Relaxed structures from a DFT study of the aqueous cleavage of the Si-H bond of SiH(SiH3)2-H (a cluster model of silicon) by H2F3⁻; 3 further explicit waters

They can include metastable forms and fragments. Learned potentials proposed many of the starting structures.

The reactants' complex (3 F, 16 H, 3 O and 3 Si atoms, charge -1, singlet), relaxed in B3LYP-D4 in a continuum of water:
25
pbc="F F F"
Si 0.991 -0.973 2.752
Si 1.851 0.102 0.851
Si 2.35 -1.485 -0.804
H 3.097 0.828 1.224
F -1.707 -0.323 -4.395
F -1.467 3.12 0.397
F -0.705 2.765 -1.726
O -0.546 0.205 -2.345
O -2.236 0.865 1.57
O -1.699 -1.086 -0.261
H 0.467 0.008 3.741
H -0.117 -1.886 2.367
H 2.055 -1.78 3.407
H 0.874 1.098 0.345
H 3.453 -2.361 -0.324
H 2.785 -0.842 -2.072
H 1.169 -2.341 -1.081
H -0.601 1.168 -2.115
H -1.083 2.946 -0.659
H -1.229 -0.092 -3.524
H -0.941 -0.28 -1.572
H -1.926 1.719 1.176
H -1.841 0.833 2.454
H -1.85 -0.427 0.463
H -1.146 -1.778 0.132

The products' complex (3 F, 16 H, 3 O and 3 Si atoms, charge -1, singlet), relaxed in B3LYP-D4 in a continuum of water:
25
pbc="F F F"
Si -3.041 1.099 0.097
Si -1.322 1.127 -1.503
Si -0.056 -0.821 -1.865
H -1.644 -2.71 2.291
F -2.355 0.932 -2.893
F -0.169 1.391 0.043
F 3.952 0.085 0.118
O 2.342 2.349 -0.352
O 0.357 -0.266 2.045
O 2.521 -1.54 1.182
H -4.4 0.881 -0.477
H -2.81 0.016 1.095
H -3.09 2.379 0.861
H -0.789 2.431 -1.975
H -0.417 -1.539 -3.121
H -0.248 -1.786 -0.745
H 1.403 -0.527 -1.928
H 1.432 2.007 -0.216
H -1.565 -2.647 1.535
H 2.918 1.575 -0.208
H 0.109 0.353 1.315
H -0.381 -0.893 2.101
H 1.687 -1.083 1.506
H 3.342 -0.612 0.557
H 2.223 -2.201 0.537

An intermediate (3 F, 16 H, 3 O and 3 Si atoms, charge -1, singlet), relaxed in B3LYP-D4 in a continuum of water:
25
pbc="F F F"
Si -0.451 -1.863 -1.748
Si -1.447 -0.974 0.179
Si -2.654 0.72 -1.116
H -0.79 0.083 0.996
F 1.853 0.512 3.051
F 2.591 -0.261 -0.779
F -0.445 -2.231 1.274
O 1.957 -1.379 1.613
O 0.765 2.51 1.569
O 1.29 1.751 -0.936
H 0.684 -2.81 -1.555
H 0.025 -0.777 -2.652
H -1.5 -2.602 -2.512
H -2.672 -1.637 0.707
H -3.467 0.263 -2.295
H -3.619 1.553 -0.318
H -1.72 1.741 -1.711
H 2.014 0.594 -0.862
H 2.219 -1.037 0.728
H 1.896 -0.339 2.415
H 1.03 -1.746 1.494
H -0.193 2.469 1.715
H 1.136 1.803 2.145
H 0.444 1.612 -1.394
H 1.054 2.045 -0.007
